Relaxed point defects in LaRh3O6 (C2/m)

Each is one defect in a periodic cell, named by the atoms that it adds and removes. Nearby atoms may have rearranged, and its site needn't be the most stable one. Unless it was free, the lattice is the bulk crystal's, which may come from another functional.

N in place of one O atom (La16NO95Rh48, charge -1), relaxed in r2SCAN:
160
Lattice="-8.9161 0 10.7521 -10.7181 -9.2654 -0.0168 10.7181 -9.2654 0.0168" pbc="T T T"
Rh 0.013 -17.007 0.017
Rh -0.002 -13.893 -0.001
Rh -2.681 -12.346 0.003
Rh 2.679 -12.345 0.004
Rh -5.355 -10.816 -0.008
Rh 0.001 -10.816 0.007
Rh -8.065 -9.265 0.002
Rh -2.678 -9.265 0.004
Rh -5.355 -7.714 -0.007
Rh 0.001 -7.715 0.007
Rh -2.681 -6.184 0.004
Rh 2.679 -6.186 0.005
Rh -5.36 -4.63 -0.004
Rh -0.002 -4.637 -0.001
Rh 5.358 -4.635 0.013
Rh 0.013 -1.524 0.017
O -1.789 -16.984 1.009
O 0.891 -15.441 1.023
O -1.785 -13.898 1.019
O 3.574 -13.891 1.027
O -4.47 -12.36 1.034
O 0.899 -12.347 1.041
O 6.243 -12.344 1.044
O -7.145 -10.818 1.011
O -1.785 -10.811 1.036
O 3.572 -10.808 1.034
N -9.798 -9.265 0.971
O -4.462 -9.265 1.016
O 0.901 -9.266 1.027
O 6.25 -9.266 1.023
O -7.145 -7.712 1.011
O -1.785 -7.719 1.036
O 3.572 -7.723 1.035
O -4.47 -6.17 1.034
O 0.899 -6.184 1.041
O 6.243 -6.187 1.045
O -1.785 -4.632 1.019
O 3.574 -4.639 1.028
O 0.892 -3.09 1.024
O -1.789 -1.546 1.009
La -11.564 -9.265 2.629
La -3.57 -13.91 2.68
La 1.785 -13.91 2.685
La -6.285 -9.265 2.659
La -0.885 -9.266 2.694
La 4.481 -9.266 2.701
La -3.57 -4.62 2.68
La 1.785 -4.621 2.685
O -5.351 -16.983 4.343
O -2.672 -15.444 4.346
O -2.673 -12.352 4.345
O -8.029 -12.349 4.343
O -10.706 -10.81 4.344
O -5.355 -10.807 4.346
O -13.395 -9.265 4.342
O -10.706 -7.72 4.344
O -5.355 -7.723 4.346
O -8.029 -6.181 4.344
O -2.673 -6.178 4.346
O -2.672 -3.086 4.347
O -5.351 -1.548 4.344
O -5.355 -13.896 4.353
O 0.004 -13.9 4.36
O 2.687 -12.356 4.355
O 0.007 -10.813 4.351
O -8.029 -9.265 4.361
O -2.676 -9.265 4.357
O 2.684 -9.266 4.363
O 0.007 -7.718 4.351
O 2.687 -6.174 4.354
O -5.355 -4.635 4.354
O 0.004 -4.63 4.36
Rh -4.458 -15.448 5.373
Rh -7.139 -13.897 5.37
Rh -1.78 -13.898 5.375
Rh -9.818 -12.346 5.366
Rh -4.459 -12.346 5.373
Rh 0.901 -12.348 5.382
Rh -12.499 -10.811 5.356
Rh -7.137 -10.815 5.377
Rh -1.78 -10.816 5.377
Rh 3.578 -10.815 5.385
Rh -9.816 -9.265 5.368
Rh -4.46 -9.265 5.375
Rh 0.901 -9.265 5.38
Rh 6.261 -9.265 5.389
Rh -12.499 -7.719 5.355
Rh -7.137 -7.715 5.377
Rh -1.78 -7.714 5.377
Rh 3.577 -7.715 5.384
Rh -9.818 -6.184 5.366
Rh -4.459 -6.184 5.374
Rh 0.901 -6.182 5.382
Rh -7.139 -4.633 5.371
Rh -1.78 -4.632 5.375
Rh -4.458 -3.082 5.373
O -3.57 -16.984 6.399
O -6.247 -15.444 6.397
O -8.921 -13.899 6.385
O -3.564 -13.897 6.395
O -6.244 -12.355 6.404
O -0.889 -12.353 6.404
O -11.61 -12.347 6.383
O -8.926 -10.814 6.403
O -3.566 -10.811 6.405
O 1.793 -10.808 6.408
O -11.596 -9.265 6.375
O -6.241 -9.265 6.399
O -0.885 -9.265 6.396
O 4.469 -9.265 6.403
O -8.926 -7.716 6.403
O -3.566 -7.72 6.405
O 1.793 -7.723 6.408
O -11.61 -6.183 6.384
O -6.244 -6.176 6.404
O -0.889 -6.178 6.403
O -8.921 -4.631 6.385
O -3.564 -4.633 6.395
O -6.246 -3.087 6.398
O -3.569 -1.546 6.399
La -13.381 -9.265 8.049
La -10.712 -13.889 8.058
La -5.35 -13.909 8.069
La -8.036 -9.266 8.059
La -2.659 -9.266 8.072
La 2.693 -9.267 8.113
La -10.712 -4.642 8.059
La -5.349 -4.622 8.068
O -7.119 -16.974 9.712
O -9.841 -15.378 9.682
O -12.498 -13.889 9.732
O -7.134 -13.889 9.733
O -15.161 -12.355 9.713
O -4.451 -12.354 9.726
O -9.811 -12.341 9.729
O -12.479 -10.811 9.725
O -7.131 -10.809 9.726
O -1.776 -10.817 9.727
O -15.097 -9.265 9.688
O -9.81 -9.265 9.737
O -4.456 -9.266 9.732
O 0.894 -9.266 9.731
O -12.479 -7.719 9.725
O -7.131 -7.722 9.725
O -1.776 -7.714 9.726
O -15.161 -6.175 9.713
O -9.811 -6.189 9.729
O -4.451 -6.177 9.726
O -12.498 -4.641 9.733
O -7.133 -4.641 9.733
O -9.841 -3.152 9.683
O -7.119 -1.557 9.713
Rh -11.597 -15.446 10.743
Rh -11.597 -3.084 10.744
Rh -6.236 -15.445 10.751
Rh -3.559 -10.816 10.755
Rh -6.236 -9.265 10.755
Rh -0.879 -9.265 10.753
Rh -3.559 -7.715 10.756
Rh -6.236 -3.085 10.751

N in place of one O atom (La16NO95Rh48, charge +1), relaxed in r2SCAN:
160
Lattice="-8.9161 0 10.7521 -10.7181 -9.2654 -0.0168 10.7181 -9.2654 0.0168" pbc="T T T"
Rh 0.011 -16.985 0.036
Rh -2.671 -15.456 -0.003
Rh 2.683 -15.449 0.003
Rh -5.357 -13.9 -0.002
Rh -2.678 -12.353 0
Rh 2.681 -12.35 0.008
Rh 0 -10.819 0.002
Rh 5.363 -10.815 0.018
Rh -8.058 -9.266 0.002
Rh -2.68 -9.266 -0.005
Rh 2.68 -9.266 0.009
Rh 8.042 -9.265 0.023
Rh 0 -7.712 0.002
Rh 5.363 -7.716 0.018
Rh -2.678 -6.178 0
Rh 2.681 -6.181 0.008
Rh -5.357 -4.631 -0.002
Rh -2.671 -3.075 -0.003
Rh 0.012 -1.545 0.036
N -9.818 -9.265 0.718
O -1.763 -16.998 1.046
O 0.902 -15.458 1.037
O -1.778 -13.908 1.015
O 3.574 -13.907 1.026
O 0.888 -12.363 1.026
O 6.263 -12.353 1.042
O -4.468 -12.348 1.021
O -7.161 -10.795 1.017
O -1.79 -10.813 1.022
O 3.572 -10.814 1.035
O -4.468 -9.266 1.005
O 0.892 -9.265 1.018
O 6.264 -9.265 1.04
O -7.161 -7.736 1.018
O -1.79 -7.718 1.022
O 3.572 -7.717 1.035
O -4.468 -6.183 1.022
O 0.888 -6.168 1.026
O 6.263 -6.177 1.041
O -1.778 -4.623 1.015
O 3.573 -4.623 1.025
O 0.902 -3.073 1.037
O -1.763 -1.533 1.046
La -3.57 -13.887 2.692
La 1.795 -13.878 2.709
La -11.71 -9.265 2.747
La -6.203 -9.266 2.707
La -0.894 -9.266 2.69
La 4.458 -9.265 2.701
La 1.795 -4.653 2.709
La -3.57 -4.643 2.692
O -8.031 -12.353 4.34
O -10.716 -10.811 4.326
O -8.032 -9.266 4.338
O -10.716 -7.72 4.325
O -8.031 -6.178 4.34
O -5.357 -16.988 4.357
O -2.677 -15.447 4.351
O -5.355 -13.899 4.361
O 0.002 -13.9 4.362
O -2.671 -12.352 4.357
O 2.689 -12.349 4.365
O -5.345 -10.815 4.351
O 0.006 -10.81 4.359
O -13.421 -9.265 4.352
O -2.676 -9.265 4.366
O 2.681 -9.265 4.377
O -5.345 -7.715 4.351
O 0.006 -7.72 4.359
O -2.671 -6.178 4.357
O 2.689 -6.182 4.366
O -5.355 -4.632 4.361
O 0.002 -4.631 4.363
O -2.677 -3.083 4.351
O -5.357 -1.543 4.357
Rh -4.462 -15.45 5.38
Rh -7.14 -13.897 5.374
Rh -1.781 -13.901 5.378
Rh 0.896 -12.351 5.383
Rh -9.819 -12.344 5.361
Rh -4.458 -12.35 5.38
Rh -12.502 -10.817 5.364
Rh -7.14 -10.815 5.367
Rh -1.78 -10.817 5.384
Rh 3.576 -10.818 5.396
Rh -9.818 -9.266 5.356
Rh -4.458 -9.265 5.381
Rh 0.895 -9.265 5.387
Rh -12.502 -7.713 5.363
Rh -7.14 -7.716 5.366
Rh -1.78 -7.714 5.384
Rh 3.576 -7.713 5.396
Rh -9.819 -6.186 5.361
Rh -4.458 -6.181 5.381
Rh 0.896 -6.179 5.384
Rh -7.14 -4.634 5.373
Rh -1.781 -4.629 5.378
Rh -4.463 -3.08 5.38
Rh -4.471 0 5.391
O -3.566 -16.985 6.41
O -6.249 -15.441 6.406
O -8.926 -13.892 6.383
O -3.561 -13.901 6.396
O -0.89 -12.357 6.407
O -11.608 -12.343 6.383
O -6.25 -12.349 6.399
O -8.927 -10.805 6.386
O -3.569 -10.812 6.408
O 1.784 -10.817 6.415
O -11.599 -9.265 6.374
O -6.246 -9.265 6.389
O -0.886 -9.265 6.405
O 4.471 -9.265 6.419
O -8.927 -7.726 6.386
O -3.569 -7.719 6.408
O 1.784 -7.714 6.415
O -11.608 -6.188 6.382
O -6.25 -6.182 6.399
O -0.89 -6.174 6.407
O -8.926 -4.639 6.383
O -3.562 -4.63 6.397
O -6.249 -3.09 6.406
O -3.566 -1.546 6.41
La -10.713 -13.887 8.046
La 2.677 -9.265 8.03
La -10.713 -4.644 8.046
La -5.342 -13.883 8.061
La -13.371 -9.265 8.055
La -8.023 -9.265 8.066
La -2.682 -9.265 8.066
La -5.344 -4.648 8.06
O -7.129 -16.979 9.707
O -9.815 -15.438 9.702
O -12.486 -13.914 9.741
O -7.126 -13.907 9.743
O -15.171 -12.356 9.721
O -9.803 -12.365 9.732
O -4.445 -12.35 9.741
O -12.492 -10.818 9.728
O -7.127 -10.813 9.734
O -15.151 -9.265 9.704
O -9.81 -9.266 9.737
O 0.905 -9.265 9.749
O -12.492 -7.713 9.728
O -7.127 -7.718 9.733
O -15.171 -6.175 9.722
O -9.803 -6.166 9.732
O -4.445 -6.181 9.741
O -12.486 -4.617 9.741
O -7.127 -4.624 9.743
O -9.815 -3.093 9.702
O -7.129 -1.552 9.707
O -1.761 -10.798 9.75
O -4.448 -9.266 9.752
O -1.761 -7.733 9.75
Rh -8.912 -13.909 10.75
Rh -14.279 -10.816 10.739
Rh -14.279 -7.715 10.74
Rh -8.913 -4.622 10.75
Rh -6.233 -3.082 10.755
